Relaxed structures: Fm-3m TaC(100) on Fm-3m KH(100)

8 cells of TaC(100) on 5 of KH(100), with [010] along [01-3]; the film is strained by −0.2% and −0.2% in the plane and +0.3% along its normal. The learned potential PET-MAD placed the film on the substrate, for up to three pairs of terminations. DFT then relaxed up to 6 Å on each side of the interface, with the rest of the substrate held and the rest of the film rigid, and the same atoms of each slab alone.

The interface (48 C, 35 H, 35 K and 48 Ta atoms), relaxed in r2SCAN+rVV10:
166
Lattice="3.9764 7.9528 0 -7.9528 3.9764 0 0 0 44.8" pbc="T T F"
K 0 0 6.757
H -1.993 1.987 6.803
K -3.977 3.976 6.757
K 0 3.976 6.757
H -5.97 5.963 6.803
H -1.993 5.963 6.803
H 1.983 5.963 6.803
K -3.977 7.953 6.757
K 0 7.953 6.757
H -1.994 9.94 6.803
H -0.002 0.004 9.567
K -1.979 1.996 9.57
H -3.978 3.98 9.567
H -0.002 3.98 9.567
K -5.955 5.973 9.57
K -1.979 5.973 9.57
K 1.997 5.973 9.57
H -3.978 7.957 9.567
H -0.002 7.957 9.567
K -1.979 9.949 9.57
K 0 0 12.377
H -1.988 1.988 12.377
K -3.976 3.976 12.377
K 0 3.976 12.377
H -5.965 5.965 12.377
H -1.988 5.965 12.377
H 1.988 5.965 12.377
K -3.976 7.953 12.377
K 0 7.953 12.377
H -1.988 9.941 12.377
H 0 0 15.189
K -1.988 1.988 15.189
H -3.976 3.976 15.189
H 0 3.976 15.189
K -5.965 5.965 15.189
K -1.988 5.965 15.189
K 1.988 5.965 15.189
H -3.976 7.953 15.189
H 0 7.953 15.189
K -1.988 9.941 15.189
K 0 0 18.001
H -1.988 1.988 18.001
K -3.976 3.976 18.001
K 0 3.976 18.001
H -5.965 5.965 18.001
H -1.988 5.965 18.001
H 1.988 5.965 18.001
K -3.976 7.953 18.001
K 0 7.953 18.001
H -1.988 9.941 18.001
K -2.02 1.963 20.744
H -3.96 3.944 20.821
K -5.918 5.947 20.777
K -2.014 5.965 20.819
K 1.971 5.987 20.817
H -4.051 7.935 20.813
H -0.001 7.972 20.799
K -2.025 9.934 20.793
H 0.007 0.117 20.879
H -0.013 3.868 20.906
H -2.209 5.842 23.436
H 1.902 6.121 23.417
H -1.887 10.014 23.362
K -0.272 7.73 23.767
K -4.08 8.146 23.795
K -3.745 3.699 23.885
K -7.893 3.964 23.866
K -0.051 4.178 23.861
H -1.368 2 24.89
H -6.123 6.806 24.928
C -3.241 2.968 26.823
C -0.243 3.957 26.806
C -7.208 4.901 26.811
C -4.197 5.914 26.829
Ta -6.182 6.897 26.84
C -1.225 6.922 26.819
C 1.749 7.9 26.821
C -5.195 8.911 26.831
C -2.241 9.905 26.846
Ta -1.267 1.952 26.859
Ta -5.224 3.923 27.047
Ta -2.227 4.962 27.043
Ta 0.771 5.935 27.026
Ta -0.254 8.916 27.018
Ta -3.202 7.918 27.058
Ta -4.217 10.875 27.075
C -1.233 1.953 29.084
Ta -3.226 2.871 29.132
C -5.216 3.938 29.099
Ta -0.166 3.866 29.101
C -2.226 4.938 29.089
Ta -7.19 5.036 29.112
C 0.759 5.923 29.088
Ta -4.307 5.965 29.133
C -6.211 6.914 29.082
C -3.22 7.91 29.105
Ta 1.694 7.978 29.136
Ta -5.26 8.81 29.134
C -0.237 8.913 29.077
C -4.218 10.889 29.108
Ta -1.188 6.985 29.157
Ta -2.156 9.87 29.169
Ta -1.245 1.948 31.291
Ta -5.207 3.939 31.296
C -0.255 3.945 31.338
C -7.204 4.921 31.342
Ta -2.233 4.934 31.283
Ta 0.76 5.928 31.289
Ta -6.202 6.918 31.306
Ta -3.23 7.911 31.295
Ta -0.237 8.907 31.296
Ta -4.222 10.893 31.292
C -3.218 2.959 31.352
C -4.209 5.916 31.35
C -1.237 6.909 31.359
C 1.758 7.906 31.352
C -5.208 8.921 31.351
C -2.24 9.908 31.365
C -1.235 1.948 33.575
Ta -3.223 2.942 33.575
C -5.211 3.936 33.575
Ta -0.241 3.936 33.575
Ta -7.2 4.93 33.575
C -2.229 4.93 33.575
Ta -4.217 5.924 33.575
C 0.753 5.924 33.575
C -6.205 6.918 33.575
Ta -1.235 6.919 33.575
C -3.223 7.913 33.575
Ta 1.747 7.913 33.575
Ta -5.211 8.907 33.575
C -0.241 8.907 33.575
Ta -2.229 9.901 33.575
C -4.217 10.895 33.575
Ta -1.235 1.948 35.748
Ta -5.212 3.936 35.748
Ta -2.23 4.931 35.748
Ta 0.753 5.925 35.748
Ta -6.206 6.919 35.748
Ta -3.224 7.913 35.748
Ta -0.241 8.907 35.748
Ta -4.218 10.895 35.748
C -3.224 2.943 35.827
C -0.242 3.937 35.827
C -7.2 4.931 35.827
C -4.218 5.925 35.827
C -1.236 6.919 35.827
C 1.746 7.913 35.827
C -5.212 8.908 35.827
C -2.23 9.902 35.827
Ta -3.22 2.947 37.886
Ta -0.237 3.941 37.886
Ta -7.196 4.935 37.886
Ta -4.214 5.929 37.886
Ta -1.232 6.923 37.886
Ta 1.751 7.917 37.886
Ta -5.208 8.911 37.886
Ta -2.226 9.905 37.886
C -1.232 1.95 38.11
C -5.208 3.938 38.11
C -2.226 4.933 38.11
C 0.756 5.927 38.11
C -6.202 6.921 38.11
C -3.22 7.915 38.11
C -0.238 8.909 38.11
C -4.214 10.897 38.11

The strained slab of Fm-3m TaC(100) alone (48 C and 48 Ta atoms), relaxed in r2SCAN+rVV10:
96
Lattice="3.9764 7.9528 0 -7.9528 3.9764 0 0 0 25.6" pbc="T T F"
C -3.27 2.933 7.172
C -0.28 3.93 7.172
C -7.236 4.916 7.171
C -4.261 5.908 7.171
C -1.271 6.904 7.171
C 1.703 7.896 7.171
C -5.258 8.898 7.172
C -2.268 9.895 7.172
Ta -1.276 1.936 7.329
Ta -3.264 7.901 7.329
Ta -5.253 3.925 7.372
Ta -2.27 4.92 7.353
Ta 0.712 5.913 7.372
Ta -6.247 6.907 7.353
Ta -0.282 8.895 7.353
Ta -4.259 10.884 7.353
C -1.276 1.936 9.411
C -5.253 3.925 9.424
C -2.271 4.919 9.421
C 0.712 5.913 9.424
C -6.247 6.907 9.421
C -3.264 7.9 9.411
C -0.282 8.895 9.421
C -4.259 10.884 9.421
Ta -3.196 2.896 9.477
Ta -0.316 3.855 9.477
Ta -7.309 4.954 9.479
Ta -4.225 5.982 9.478
Ta -1.345 6.943 9.479
Ta 1.739 7.971 9.478
Ta -5.184 8.86 9.477
Ta -2.305 9.82 9.477
Ta -1.278 1.938 11.626
Ta -5.251 3.923 11.623
Ta -2.268 4.915 11.624
Ta 0.714 5.911 11.623
Ta -6.245 6.909 11.624
Ta -3.266 7.902 11.626
Ta -0.28 8.897 11.624
Ta -4.256 10.88 11.624
C -3.275 2.936 11.688
C -0.276 3.936 11.687
C -7.229 4.913 11.687
C -4.263 5.901 11.687
C -1.264 6.901 11.687
C 1.701 7.889 11.687
C -5.263 8.901 11.688
C -2.264 9.9 11.687
C -1.276 1.936 13.911
Ta -3.264 2.93 13.911
C -5.252 3.924 13.911
Ta -0.281 3.924 13.911
Ta -7.24 4.918 13.911
C -2.27 4.918 13.911
Ta -4.258 5.913 13.911
C 0.713 5.913 13.911
C -6.246 6.907 13.911
Ta -1.276 6.907 13.911
C -3.264 7.901 13.911
Ta 1.707 7.901 13.911
Ta -5.252 8.895 13.911
C -0.281 8.895 13.911
Ta -2.27 9.889 13.911
C -4.258 10.883 13.911
Ta -1.276 1.937 16.084
Ta -5.253 3.925 16.084
Ta -2.27 4.919 16.084
Ta 0.712 5.913 16.084
Ta -6.247 6.907 16.084
Ta -3.264 7.901 16.084
Ta -0.282 8.895 16.084
Ta -4.258 10.883 16.084
C -3.265 2.931 16.162
C -0.282 3.925 16.162
C -7.241 4.919 16.162
C -4.259 5.913 16.162
C -1.276 6.907 16.162
C 1.706 7.902 16.162
C -5.253 8.896 16.162
C -2.271 9.89 16.162
Ta -3.26 2.935 18.222
Ta -0.278 3.929 18.222
Ta -7.237 4.923 18.222
Ta -4.254 5.917 18.222
Ta -1.272 6.911 18.222
Ta 1.71 7.905 18.222
Ta -5.249 8.899 18.222
Ta -2.266 9.893 18.222
C -1.272 1.938 18.446
C -5.249 3.927 18.446
C -2.266 4.921 18.446
C 0.716 5.915 18.446
C -6.243 6.909 18.446
C -3.26 7.903 18.446
C -0.278 8.897 18.446
C -4.255 10.885 18.446
